Relaxed structures from a DFT study of the reaction N-H* + HfCp(NMe2)3 → N-Hf(NMe2)3* + CpH (first ligand exchange) on β-Si3N4(0001) with 6.0 NH2 and 6.0 NH per nm²

They can include metastable forms and reference structures, such as a clean host or a free molecule. Learned potentials proposed many of the starting structures, and made any amorphous part.

A slab (H45N69Si45), relaxed in r2SCAN+rVV10 with the first 60 atoms held:
159
Lattice="13.1581 0 0 -6.5791 11.3953 0 0 0 30" pbc="T T F"
H 10.907 0.976 6
H 6.859 1.361 6
H 1.971 1.461 6
H 4.328 4.775 6
H 0.28 5.159 6
H 8.55 5.26 6
H -2.251 8.573 6
H 6.859 8.958 6
H 1.971 9.058 6
H 4.546 1.866 6.36
H -0.657 2.727 6.36
H 9.269 3.005 6.359
H -2.033 5.664 6.36
H 5.922 6.525 6.36
H 2.689 6.803 6.359
H 4.546 9.463 6.36
H -0.657 10.323 6.36
H -3.89 10.602 6.359
N 8.772 0 7.197
Si 10.487 0.212 7.197
Si 7.731 1.379 7.197
Si 1.52 2.207 7.197
N -0.203 2.392 7.197
N 4.609 2.426 7.197
N 8.752 2.779 7.197
N 2.193 3.798 7.197
Si 3.908 4.011 7.197
Si 1.152 5.177 7.197
Si 8.099 6.006 7.197
N -1.97 6.225 7.197
N 6.376 6.191 7.197
N 2.173 6.577 7.197
N -4.386 7.597 7.197
Si -2.672 7.809 7.197
Si 7.731 8.975 7.197
Si 1.52 9.804 7.197
N -0.203 9.989 7.197
N 4.609 10.023 7.197
N -4.406 10.375 7.197
N 4.386 0 8.649
N 10.985 1.02 8.649
N 1.97 1.372 8.649
N 6.783 1.406 8.649
Si 5.059 1.591 8.649
Si -1.152 2.42 8.649
Si 9.251 3.586 8.649
N -2.193 3.799 8.649
N 4.406 4.818 8.649
N 0.203 5.205 8.649
N 8.549 5.171 8.649
Si -1.52 5.389 8.649
Si 5.427 6.218 8.649
Si 2.672 7.384 8.649
N 4.386 7.597 8.649
N -2.173 8.617 8.649
N 1.97 8.969 8.649
N 6.782 9.003 8.649
Si 5.059 9.188 8.649
Si -1.152 10.017 8.649
Si -3.908 11.183 8.649
N 8.772 0 10.131
Si 10.493 0.2 10.102
Si 7.738 1.39 10.102
Si 1.506 2.208 10.102
N -0.219 2.392 10.095
N 4.617 2.413 10.095
N 8.76 2.792 10.095
N 2.193 3.798 10.131
Si 3.914 3.999 10.102
Si 1.159 5.189 10.102
Si 8.085 6.006 10.102
N -1.962 6.212 10.095
N 6.36 6.19 10.095
N 2.181 6.591 10.095
N -4.386 7.597 10.131
Si -2.665 7.797 10.102
Si 7.738 8.987 10.102
Si 1.506 9.805 10.102
N -0.219 9.989 10.095
N 4.617 10.01 10.095
N -4.398 10.389 10.095
N 4.386 0 11.649
N 10.99 1.003 11.556
N 1.952 1.376 11.556
N 6.795 1.419 11.556
Si 5.075 1.587 11.556
Si -1.163 2.408 11.556
Si 9.246 3.602 11.556
N -2.193 3.798 11.649
N 4.411 4.801 11.556
N 0.216 5.218 11.556
N 8.531 5.175 11.556
Si -1.504 5.385 11.556
Si 5.416 6.207 11.556
Si 2.667 7.4 11.556
N 4.386 7.597 11.649
N -2.168 8.6 11.556
N 1.952 8.973 11.556
N 6.795 9.016 11.556
Si 5.075 9.184 11.556
Si -1.163 10.005 11.556
Si -3.912 11.198 11.556
N -0.157 2.421 12.938
N 4.562 2.452 12.938
N 8.753 2.725 12.938
N 6.422 6.219 12.938
N -2.017 6.251 12.938
N 2.174 6.523 12.938
N -0.157 10.017 12.938
N 4.562 10.049 12.938
N -4.404 10.321 12.938
Si 10.476 0.227 13.019
Si 7.723 1.363 13.019
Si 1.537 2.209 13.019
Si 3.897 4.025 13.019
Si 1.144 5.161 13.019
Si 8.116 6.007 13.019
Si -2.682 7.824 13.019
Si 7.723 8.959 13.019
Si 1.537 9.806 13.019
N 8.772 0 13.184
N 2.193 3.799 13.183
N -4.386 7.597 13.183
H 4.145 1.819 13.62
H 9.509 2.681 13.62
H -0.496 3.099 13.619
H -2.434 5.618 13.62
H 2.93 6.479 13.62
H 6.082 6.896 13.62
H 4.146 9.416 13.62
H -3.648 10.277 13.62
H -0.497 10.694 13.62
N 10.918 1.129 14.426
N 6.722 1.293 14.427
N 2.098 1.376 14.426
N 4.338 4.927 14.427
N 0.143 5.091 14.427
N 8.677 5.175 14.427
N -2.241 8.725 14.427
N 6.722 8.89 14.427
N 2.098 8.974 14.427
H 1.786 0.425 14.558
H 11.897 1.336 14.557
H 6.054 2.039 14.559
H 8.363 4.225 14.561
H 5.318 5.132 14.559
H -0.524 5.837 14.559
H 1.785 8.023 14.561
H -1.261 8.93 14.559
H 6.056 9.637 14.559
H 10.49 0.804 15.282
H 7.217 1.083 15.282
H 2.031 1.91 15.282
H 3.909 4.602 15.282
H 0.639 4.881 15.281
H 8.612 5.711 15.281
H -2.671 8.4 15.281
H 7.219 8.681 15.281
H 2.033 9.509 15.282

A slab (C11H68HfN72Si45), relaxed in r2SCAN+rVV10 with the first 60 atoms held:
197
Lattice="13.1581 0 0 -6.5791 11.3953 0 0 0 30" pbc="T T F"
H 10.907 0.976 6
H 6.859 1.361 6
H 1.971 1.461 6
H 4.328 4.775 6
H 0.28 5.159 6
H 8.55 5.26 6
H -2.251 8.573 6
H 6.859 8.958 6
H 1.971 9.058 6
H 4.546 1.866 6.36
H -0.657 2.727 6.36
H 9.269 3.005 6.359
H -2.033 5.664 6.36
H 5.922 6.525 6.36
H 2.689 6.803 6.359
H 4.546 9.463 6.36
H -0.657 10.323 6.36
H -3.89 10.602 6.359
N 8.772 0 7.197
Si 10.487 0.212 7.197
Si 7.731 1.379 7.197
Si 1.52 2.207 7.197
N -0.203 2.392 7.197
N 4.609 2.426 7.197
N 8.752 2.779 7.197
N 2.193 3.798 7.197
Si 3.908 4.011 7.197
Si 1.152 5.177 7.197
Si 8.099 6.006 7.197
N -1.97 6.225 7.197
N 6.376 6.191 7.197
N 2.173 6.577 7.197
N -4.386 7.597 7.197
Si -2.672 7.809 7.197
Si 7.731 8.975 7.197
Si 1.52 9.804 7.197
N -0.203 9.989 7.197
N 4.609 10.023 7.197
N -4.406 10.375 7.197
N 4.386 0 8.649
N 10.985 1.02 8.649
N 1.97 1.372 8.649
N 6.783 1.406 8.649
Si 5.059 1.591 8.649
Si -1.152 2.42 8.649
Si 9.251 3.586 8.649
N -2.193 3.799 8.649
N 4.406 4.818 8.649
N 0.203 5.205 8.649
N 8.549 5.171 8.649
Si -1.52 5.389 8.649
Si 5.427 6.218 8.649
Si 2.672 7.384 8.649
N 4.386 7.597 8.649
N -2.173 8.617 8.649
N 1.97 8.969 8.649
N 6.782 9.003 8.649
Si 5.059 9.188 8.649
Si -1.152 10.017 8.649
Si -3.908 11.183 8.649
N 8.772 -0.001 10.133
Si 10.493 0.2 10.1
Si 7.738 1.39 10.102
Si 1.507 2.208 10.101
N -0.217 2.392 10.092
N 4.617 2.412 10.094
N 8.76 2.792 10.094
N 2.193 3.799 10.131
Si 3.915 3.999 10.102
Si 1.159 5.189 10.101
Si 8.085 6.007 10.102
N -1.962 6.212 10.094
N 6.359 6.192 10.095
N 2.181 6.592 10.096
N -4.386 7.598 10.133
Si -2.665 7.798 10.102
Si 7.737 8.987 10.102
Si 1.506 9.804 10.103
N -0.219 9.988 10.095
N 4.617 10.009 10.095
N -4.398 10.388 10.095
N 10.99 1.005 11.55
N 1.956 1.375 11.554
N 6.795 1.419 11.556
Si 5.076 1.586 11.555
Si -1.162 2.409 11.552
Si 9.246 3.602 11.555
N -2.193 3.799 11.648
N 4.411 4.801 11.555
N 0.215 5.219 11.554
N 8.533 5.176 11.555
Si -1.505 5.386 11.556
Si 5.415 6.207 11.558
Si 2.664 7.4 11.559
N -2.166 8.6 11.556
N 1.951 8.974 11.56
N 6.793 9.016 11.557
Si 5.073 9.187 11.559
Si -1.16 10.005 11.559
Si -3.911 11.197 11.556
N -2.192 11.394 11.65
N 4.384 7.598 11.656
N -0.151 2.42 12.929
N 4.563 2.452 12.935
N 8.75 2.73 12.938
N 6.424 6.219 12.936
N -2.017 6.251 12.939
N 2.172 6.517 12.943
N -0.154 10.02 12.942
N 4.564 10.059 12.941
N -4.406 10.321 12.938
Si 10.477 0.239 13.017
Si 7.72 1.368 13.022
Si 1.542 2.207 13.017
Si 3.9 4.023 13.02
Si 1.141 5.153 13.016
Si 8.118 6.007 13.019
Si -2.682 7.824 13.018
Si 7.724 8.957 13.017
Si 1.542 9.813 13.024
N 8.774 0.008 13.19
N 2.195 3.797 13.183
N -4.386 7.596 13.182
H 4.154 1.819 13.622
H 9.511 2.681 13.616
H -0.492 3.101 13.607
H -2.442 5.618 13.616
H 2.95 6.44 13.6
H 6.082 6.889 13.623
H 4.127 9.426 13.612
H -3.65 10.277 13.621
H -0.494 10.702 13.621
N 10.923 1.169 14.402
N 6.715 1.299 14.425
N 2.101 1.378 14.426
N 4.339 4.929 14.417
N 0.131 5.065 14.415
N 8.68 5.177 14.428
N -2.243 8.73 14.422
N 6.72 8.89 14.429
N 2.121 8.961 14.407
H 11.905 1.373 14.528
H 1.856 7.989 14.481
H -1.264 8.946 14.545
H 6.062 9.649 14.543
H 1.787 0.43 14.575
H 6.049 2.046 14.561
H 8.366 4.226 14.559
H 5.313 5.137 14.577
H -0.553 5.788 14.579
H 10.488 0.891 15.268
H 7.197 1.07 15.283
H 2.075 1.921 15.278
H 0.578 4.748 15.263
H 3.852 4.712 15.274
H 8.605 5.713 15.282
H -2.658 8.398 15.281
H 7.234 8.722 15.284
H 2.111 9.429 15.303
H 4.472 10.197 16.02
H 1.596 6.516 16.08
H 4.094 7.464 16.067
H 2.252 11.37 16.175
H 0.104 8.205 16.496
C 2.288 6.477 16.908
C 3.614 6.971 16.9
H -0.999 9.473 17.028
C 4.428 10.158 17.119
C -0.503 8.541 17.34
C 2.292 11.204 17.266
H 5.05 9.324 17.447
H -1.294 7.791 17.506
H 4.89 11.084 17.496
N 3.067 10.023 17.598
H 1.268 11.108 17.63
H 9.312 0.715 17.71
C 2.037 5.903 18.179
C 4.182 6.706 18.166
H 1.107 5.454 18.5
H 5.18 6.968 18.486
N 0.304 8.753 18.525
Hf 2.312 8.401 18.586
C 3.208 6.049 18.959
H -1.002 10.197 19.345
C -0.514 9.248 19.614
H -1.316 8.539 19.874
H 3.342 5.716 19.977
H 3.823 10.635 20.174
N 2.744 8.874 20.518
H 0.094 9.421 20.503
C 3.541 9.983 21
H 1.708 7.191 21.249
H 4.461 9.638 21.498
C 2.35 8.003 21.604
H 2.984 10.582 21.736
H 3.217 7.549 22.111
H 1.78 8.553 22.368

A slab (C11H68HfN72Si45), relaxed in r2SCAN+rVV10 with the first 60 atoms held:
197
Lattice="13.1581 0 0 -6.5791 11.3953 0 0 0 30" pbc="T T F"
H 10.907 0.976 6
H 6.859 1.361 6
H 1.971 1.461 6
H 4.328 4.775 6
H 0.28 5.159 6
H 8.55 5.26 6
H -2.251 8.573 6
H 6.859 8.958 6
H 1.971 9.058 6
H 4.546 1.866 6.36
H -0.657 2.727 6.36
H 9.269 3.005 6.359
H -2.033 5.664 6.36
H 5.922 6.525 6.36
H 2.689 6.803 6.359
H 4.546 9.463 6.36
H -0.657 10.323 6.36
H -3.89 10.602 6.359
N 8.772 0 7.197
Si 10.487 0.212 7.197
Si 7.731 1.379 7.197
Si 1.52 2.207 7.197
N -0.203 2.392 7.197
N 4.609 2.426 7.197
N 8.752 2.779 7.197
N 2.193 3.798 7.197
Si 3.908 4.011 7.197
Si 1.152 5.177 7.197
Si 8.099 6.006 7.197
N -1.97 6.225 7.197
N 6.376 6.191 7.197
N 2.173 6.577 7.197
N -4.386 7.597 7.197
Si -2.672 7.809 7.197
Si 7.731 8.975 7.197
Si 1.52 9.804 7.197
N -0.203 9.989 7.197
N 4.609 10.023 7.197
N -4.406 10.375 7.197
N 4.386 0 8.649
N 10.985 1.02 8.649
N 1.97 1.372 8.649
N 6.783 1.406 8.649
Si 5.059 1.591 8.649
Si -1.152 2.42 8.649
Si 9.251 3.586 8.649
N -2.193 3.799 8.649
N 4.406 4.818 8.649
N 0.203 5.205 8.649
N 8.549 5.171 8.649
Si -1.52 5.389 8.649
Si 5.427 6.218 8.649
Si 2.672 7.384 8.649
N 4.386 7.597 8.649
N -2.173 8.617 8.649
N 1.97 8.969 8.649
N 6.782 9.003 8.649
Si 5.059 9.188 8.649
Si -1.152 10.017 8.649
Si -3.908 11.183 8.649
N 8.772 -0.001 10.131
Si 10.492 0.201 10.101
Si 7.738 1.39 10.101
Si 1.506 2.207 10.102
N -0.218 2.392 10.095
N 4.616 2.412 10.094
N 8.76 2.792 10.094
N 2.193 3.798 10.131
Si 3.914 3.998 10.101
Si 1.159 5.188 10.102
Si 8.085 6.007 10.102
N -1.96 6.212 10.096
N 6.36 6.191 10.095
N 2.181 6.59 10.094
N -4.385 7.597 10.131
Si -2.664 7.797 10.102
Si 7.738 8.987 10.101
Si 1.506 9.804 10.102
N -0.219 9.988 10.095
N 4.617 10.01 10.095
N -4.399 10.389 10.095
N 10.988 1.005 11.554
N 1.952 1.375 11.556
N 6.794 1.419 11.555
Si 5.075 1.585 11.554
Si -1.163 2.409 11.556
Si 9.248 3.602 11.555
N 4.412 4.799 11.556
N 0.217 5.218 11.558
N 8.533 5.175 11.555
Si -1.503 5.387 11.559
Si 5.415 6.206 11.556
Si 2.666 7.4 11.556
N -2.166 8.6 11.556
N 1.951 8.972 11.556
N 6.793 9.014 11.554
Si 5.073 9.186 11.558
Si -1.161 10.005 11.558
Si -3.912 11.197 11.557
N -2.193 11.393 11.649
N -2.192 3.8 11.651
N 4.385 7.598 11.653
N -0.158 2.414 12.939
N 4.562 2.448 12.936
N 8.753 2.728 12.936
N 6.424 6.219 12.936
N -2.013 6.254 12.943
N 2.179 6.515 12.937
N -0.154 10.02 12.943
N 4.567 10.056 12.941
N -4.409 10.321 12.937
Si 10.475 0.232 13.017
Si 7.723 1.367 13.017
Si 1.537 2.204 13.021
Si 3.9 4.02 13.019
Si 1.146 5.155 13.02
Si 8.117 6.005 13.018
Si -2.684 7.826 13.018
Si 7.723 8.957 13.013
Si 1.543 9.807 13.021
N 8.771 0.003 13.181
N 2.194 3.794 13.186
N 8.771 7.595 13.181
H 4.151 1.815 13.621
H 9.509 2.681 13.619
H -0.5 3.089 13.622
H -2.432 5.621 13.624
H 2.951 6.452 13.602
H 6.083 6.892 13.621
H 4.138 9.427 13.62
H -3.652 10.274 13.62
H -0.486 10.715 13.612
N 10.896 1.144 14.425
N 6.724 1.304 14.427
N 2.097 1.375 14.43
N 4.346 4.925 14.416
N 0.149 5.086 14.43
N 8.677 5.175 14.428
N -2.255 8.746 14.417
N 6.722 8.892 14.429
N 2.126 8.958 14.405
H 1.828 7.996 14.494
H -1.28 8.986 14.526
H 6.075 9.66 14.546
H 1.784 0.427 14.578
H 11.874 1.344 14.581
H 6.062 2.056 14.559
H 8.363 4.224 14.559
H 5.323 5.136 14.555
H -0.52 5.826 14.584
H 10.444 0.817 15.269
H 7.228 1.101 15.279
H 2.067 1.917 15.282
H 3.899 4.658 15.282
H 0.617 4.811 15.281
H 8.598 5.709 15.282
H -2.649 8.408 15.284
H 7.256 8.739 15.276
H 2.056 9.437 15.294
H 4.662 7.593 16.011
H -0.149 7.943 16.084
H 2.278 6.43 16.229
H 0.178 10.395 16.196
H 5.336 11.167 16.557
C 4.241 7.197 16.925
H 5.601 9.455 16.88
C 2.98 6.573 17.038
C -0.008 7.984 17.175
C 0.481 10.305 17.25
C 5.328 10.4 17.344
H 1.244 11.064 17.443
H 0.275 6.987 17.513
H -0.989 8.216 17.619
N 0.978 8.974 17.552
H 10.164 0.981 17.805
H -0.402 10.554 17.858
N 4.038 10.31 17.996
H 6.12 10.675 18.061
C 4.835 7.211 18.211
C 2.787 6.208 18.391
Hf 2.814 8.713 18.416
H 5.794 7.636 18.465
C 10.278 0.204 18.578
H 1.914 5.726 18.809
H 9.346 0.149 19.144
C 3.939 6.6 19.119
H 11.064 0.55 19.267
H 4.096 6.463 20.178
H 0.237 8.998 20.229
N 2.319 9.153 20.348
H 4.352 9.382 20.831
C 1.018 9.13 20.978
C 3.374 9.347 21.32
H 0.819 10.067 21.52
H 0.931 8.314 21.713
H 3.248 10.295 21.866
H 3.402 8.542 22.072

A slab (C11H68HfN72Si45), relaxed in r2SCAN+rVV10 with the first 60 atoms held:
197
Lattice="13.1581 0 0 -6.5791 11.3953 0 0 0 30" pbc="T T F"
H 10.907 0.976 6
H 6.859 1.361 6
H 1.971 1.461 6
H 4.328 4.775 6
H 0.28 5.159 6
H 8.55 5.26 6
H -2.251 8.573 6
H 6.859 8.958 6
H 1.971 9.058 6
H 4.546 1.866 6.36
H -0.657 2.727 6.36
H 9.269 3.005 6.359
H -2.033 5.664 6.36
H 5.922 6.525 6.36
H 2.689 6.803 6.359
H 4.546 9.463 6.36
H -0.657 10.323 6.36
H -3.89 10.602 6.359
N 8.772 0 7.197
Si 10.487 0.212 7.197
Si 7.731 1.379 7.197
Si 1.52 2.207 7.197
N -0.203 2.392 7.197
N 4.609 2.426 7.197
N 8.752 2.779 7.197
N 2.193 3.798 7.197
Si 3.908 4.011 7.197
Si 1.152 5.177 7.197
Si 8.099 6.006 7.197
N -1.97 6.225 7.197
N 6.376 6.191 7.197
N 2.173 6.577 7.197
N -4.386 7.597 7.197
Si -2.672 7.809 7.197
Si 7.731 8.975 7.197
Si 1.52 9.804 7.197
N -0.203 9.989 7.197
N 4.609 10.023 7.197
N -4.406 10.375 7.197
N 4.386 0 8.649
N 10.985 1.02 8.649
N 1.97 1.372 8.649
N 6.783 1.406 8.649
Si 5.059 1.591 8.649
Si -1.152 2.42 8.649
Si 9.251 3.586 8.649
N -2.193 3.799 8.649
N 4.406 4.818 8.649
N 0.203 5.205 8.649
N 8.549 5.171 8.649
Si -1.52 5.389 8.649
Si 5.427 6.218 8.649
Si 2.672 7.384 8.649
N 4.386 7.597 8.649
N -2.173 8.617 8.649
N 1.97 8.969 8.649
N 6.782 9.003 8.649
Si 5.059 9.188 8.649
Si -1.152 10.017 8.649
Si -3.908 11.183 8.649
Si 10.493 0.199 10.102
Si 7.738 1.39 10.101
Si 1.506 2.208 10.102
N -0.219 2.39 10.094
N 4.617 2.414 10.094
N 8.76 2.791 10.093
N 2.193 3.799 10.131
Si 3.914 3.999 10.102
Si 1.159 5.189 10.101
Si 8.085 6.007 10.101
N -1.962 6.211 10.094
N 6.36 6.191 10.095
N 2.181 6.591 10.095
N -4.386 7.597 10.131
Si -2.665 7.798 10.102
Si 7.738 8.988 10.102
Si 1.506 9.803 10.103
N -0.219 9.988 10.095
N 4.617 10.009 10.096
N -4.398 10.389 10.094
N 2.193 11.394 10.133
N 4.386 0.001 11.647
N 10.988 1.002 11.555
N 1.954 1.376 11.555
N 6.794 1.421 11.555
Si 5.075 1.587 11.555
Si -1.163 2.406 11.556
Si 9.247 3.602 11.554
N -2.193 3.797 11.648
N 4.411 4.802 11.557
N 0.215 5.216 11.552
N 8.532 5.174 11.555
Si -1.505 5.384 11.554
Si 5.417 6.208 11.557
Si 2.666 7.398 11.559
N -2.166 8.599 11.556
N 1.95 8.972 11.559
N 6.796 9.017 11.557
Si 5.076 9.186 11.56
Si -1.164 10.006 11.556
Si -3.911 11.198 11.555
N 4.385 7.598 11.655
N -0.156 2.413 12.936
N 4.56 2.451 12.938
N 8.751 2.727 12.936
N -2.019 6.25 12.935
N 6.423 6.218 12.939
N 2.173 6.514 12.94
N -0.159 10.024 12.939
N 4.56 10.054 12.941
N -4.403 10.322 12.936
Si 10.472 0.232 13.02
Si 7.72 1.367 13.018
Si 1.537 2.203 13.02
Si 3.896 4.024 13.017
Si 1.138 5.151 13.017
Si 8.119 6.007 13.018
Si -2.68 7.824 13.02
Si 7.728 8.959 13.02
Si 1.534 9.808 13.02
N 8.769 0.003 13.191
N 2.193 3.795 13.187
N -4.383 7.595 13.18
H 4.143 1.817 13.619
H 9.509 2.686 13.616
H -0.497 3.091 13.618
H -2.44 5.616 13.614
H 2.937 6.455 13.613
H 6.094 6.91 13.613
H 4.142 9.419 13.62
H -3.651 10.285 13.624
H -0.5 10.701 13.62
N 10.909 1.146 14.42
N 6.718 1.304 14.423
N 2.098 1.374 14.43
N 4.347 4.927 14.428
N 0.116 5.065 14.407
N 8.68 5.176 14.427
N -2.238 8.723 14.429
N 6.726 8.881 14.417
N 2.09 8.957 14.42
H 5.333 5.126 14.533
H -0.557 5.806 14.536
H 1.798 7.991 14.491
H 1.778 0.427 14.573
H 11.885 1.341 14.585
H 6.051 2.052 14.553
H 8.363 4.228 14.573
H -1.259 8.93 14.564
H 6.052 9.615 14.571
H 10.416 0.922 15.271
H 7.213 1.093 15.278
H 2.04 1.915 15.282
H 3.952 4.565 15.285
H 0.592 4.846 15.27
H 8.635 5.719 15.278
H -2.672 8.406 15.284
H 7.177 8.614 15.281
H 1.924 9.439 15.294
H 4.363 7.496 16.033
H 4.144 10.147 15.967
H 0.225 7.524 16.125
H 2.209 5.968 16.198
H 2.35 11.239 16.72
C 4.64 8.167 16.834
C 4.513 9.574 16.806
H 7.227 0.113 17.127
C 0.31 7.618 17.219
C 2.121 6.068 17.292
C 8.246 0.059 17.544
H -0.024 8.619 17.498
H 1.426 5.29 17.646
H 3.101 5.845 17.723
H -0.387 6.887 17.658
N 1.666 7.387 17.677
H 8.487 1.063 17.93
C 4.985 10.089 18.037
C 5.189 7.809 18.086
H 5.01 11.132 18.32
H 5.4 6.806 18.43
Hf 2.884 8.741 18.591
N 1.743 10.44 18.572
C 5.4 8.998 18.833
H -0.225 10.81 19.26
C 0.808 10.757 19.639
H 5.803 9.053 19.833
H 7.611 0.34 20.093
H 1.646 6.372 20.255
H 0.844 9.999 20.422
N 2.734 8.139 20.533
C 2.13 6.933 21.055
H 3.786 9.839 21.196
H 2.874 6.278 21.536
C 3.371 8.904 21.585
H 1.369 7.164 21.817
H 4.189 8.348 22.07
H 2.651 9.173 22.372

A slab (C11H68HfN72Si45), relaxed in r2SCAN+rVV10 with the first 60 atoms held:
197
Lattice="13.1581 0 0 -6.5791 11.3953 0 0 0 30" pbc="T T F"
H 10.907 0.976 6
H 6.859 1.361 6
H 1.971 1.461 6
H 4.328 4.775 6
H 0.28 5.159 6
H 8.55 5.26 6
H -2.251 8.573 6
H 6.859 8.958 6
H 1.971 9.058 6
H 4.546 1.866 6.36
H -0.657 2.727 6.36
H 9.268 3.005 6.359
H -2.033 5.664 6.36
H 5.922 6.525 6.36
H 2.69 6.803 6.359
H 4.546 9.463 6.36
H -0.657 10.323 6.36
H -3.89 10.602 6.359
N 8.772 0 7.197
Si 10.487 0.212 7.197
Si 7.731 1.378 7.197
Si 1.52 2.207 7.197
N -0.203 2.392 7.197
N 4.609 2.426 7.197
N 8.752 2.779 7.197
N 2.193 3.798 7.197
Si 3.908 4.011 7.197
Si 1.152 5.177 7.197
Si 8.099 6.006 7.197
N -1.97 6.225 7.197
N 6.376 6.19 7.197
N 2.173 6.577 7.197
N -4.386 7.597 7.197
Si -2.672 7.809 7.197
Si 7.731 8.975 7.197
Si 1.52 9.804 7.197
N -0.203 9.989 7.197
N 4.609 10.023 7.197
N -4.406 10.375 7.197
N 4.386 0 8.649
N 10.985 1.02 8.649
N 1.97 1.372 8.649
N 6.782 1.406 8.649
Si 5.059 1.591 8.649
Si -1.152 2.42 8.649
Si 9.251 3.586 8.649
N -2.193 3.798 8.649
N 4.406 4.818 8.649
N 0.203 5.205 8.649
N 8.549 5.171 8.649
Si -1.52 5.39 8.649
Si 5.427 6.218 8.649
Si 2.672 7.384 8.649
N 4.386 7.597 8.649
N -2.173 8.617 8.649
N 1.97 8.969 8.649
N 6.782 9.003 8.649
Si 5.059 9.188 8.649
Si -1.152 10.017 8.649
Si -3.908 11.183 8.649
N 8.772 -0.001 10.134
Si 10.493 0.2 10.103
Si 7.738 1.39 10.103
Si 1.506 2.207 10.102
N -0.219 2.391 10.094
N 4.617 2.413 10.094
N 8.76 2.792 10.095
N 2.193 3.799 10.131
Si 3.914 3.998 10.102
Si 1.159 5.189 10.101
Si 8.085 6.006 10.102
N -1.963 6.212 10.094
N 6.36 6.191 10.095
N 2.18 6.591 10.094
N -4.386 7.598 10.133
Si -2.665 7.798 10.103
Si 7.737 8.987 10.102
Si 1.506 9.804 10.104
N -0.219 9.988 10.095
N 4.616 10.009 10.095
N -4.398 10.388 10.095
N 4.386 0 11.647
N 10.991 1.001 11.558
N 1.952 1.375 11.556
N 6.796 1.423 11.557
Si 5.076 1.586 11.555
Si -1.163 2.407 11.556
Si 9.247 3.601 11.556
N -2.192 3.798 11.646
N 4.413 4.8 11.556
N 0.214 5.219 11.553
N 8.53 5.174 11.557
Si -1.505 5.384 11.554
Si 5.416 6.207 11.556
Si 2.665 7.4 11.556
N -2.165 8.598 11.559
N 1.947 8.972 11.562
N 6.793 9.017 11.557
Si 5.072 9.183 11.558
Si -1.162 10.006 11.558
Si -3.911 11.198 11.555
N 4.384 7.596 11.65
N -0.155 2.422 12.935
N 4.557 2.449 12.936
N 8.759 2.726 12.939
N -2.024 6.246 12.936
N 6.421 6.219 12.939
N 2.182 6.508 12.934
N -0.159 10.029 12.942
N 4.554 10.046 12.939
N -4.402 10.32 12.937
Si 10.478 0.228 13.024
Si 7.723 1.369 13.022
Si 1.538 2.206 13.019
Si 3.897 4.022 13.016
Si 1.141 5.151 13.016
Si 8.115 6.007 13.02
Si -2.682 7.822 13.02
Si 7.724 8.96 13.017
Si 1.537 9.811 13.027
N 8.772 0.005 13.193
N 2.195 3.794 13.181
N -4.387 7.596 13.186
H 4.135 1.816 13.615
H 9.517 2.678 13.619
H -0.489 3.105 13.616
H -2.449 5.613 13.612
H 2.957 6.437 13.593
H 6.082 6.897 13.621
H 4.13 9.414 13.619
H -3.648 10.279 13.621
H -0.496 10.719 13.613
N 10.937 1.13 14.424
N 6.708 1.319 14.419
N 2.097 1.376 14.429
N 4.34 4.924 14.427
N 0.13 5.074 14.412
N 8.675 5.175 14.429
H 1.776 7.975 14.428
N -2.234 8.719 14.429
N 2.081 8.94 14.415
N 6.72 8.896 14.424
H 11.917 1.348 14.529
H 6.03 2.061 14.515
H -0.558 5.806 14.518
H -1.256 8.941 14.549
H 6.056 9.648 14.544
H 1.781 0.426 14.567
H 8.369 4.221 14.562
H 5.324 5.115 14.557
H 10.534 0.799 15.289
H 7.186 1.139 15.29
H 2.031 1.916 15.281
H 3.912 4.585 15.279
H 0.624 4.911 15.279
H 8.615 5.709 15.284
H -2.654 8.399 15.29
H 7.223 8.71 15.28
H 1.929 9.374 15.32
H 2.874 6.802 15.933
H 8.747 0.032 16.043
H -0.096 10.289 16.143
H 4.325 8.787 16.433
H 0.283 7.257 16.484
C 2.376 6.603 16.872
H 5.55 9.883 17.072
C 2.225 11.243 17.129
C 1.009 6.844 17.168
H 5.762 8.128 17.229
C 0.106 10.161 17.218
C 5.018 8.939 17.269
H 3.28 11.178 17.404
N 1.522 10.033 17.504
H 8.379 0.735 17.629
H -0.447 9.283 17.56
H -0.326 11.037 17.727
C 2.984 6.061 18.027
H 4.025 5.79 18.127
C 0.779 6.461 18.507
Hf 2.36 8.462 18.547
N 4.322 8.983 18.539
C 2.004 5.986 19.042
H -0.159 6.534 19.038
H 5.734 10.195 19.538
C 5.226 9.224 19.639
H 6.011 8.454 19.696
H 2.165 5.626 20.046
H 2.494 10.768 20.04
N 1.809 8.815 20.477
H 4.684 9.221 20.586
C 1.986 10.215 20.836
H 1.023 10.712 21.022
H 0.982 7.065 21.29
C 1.161 8.105 21.553
H 2.595 10.318 21.746
H 0.191 8.561 21.807
H 1.768 8.123 22.471
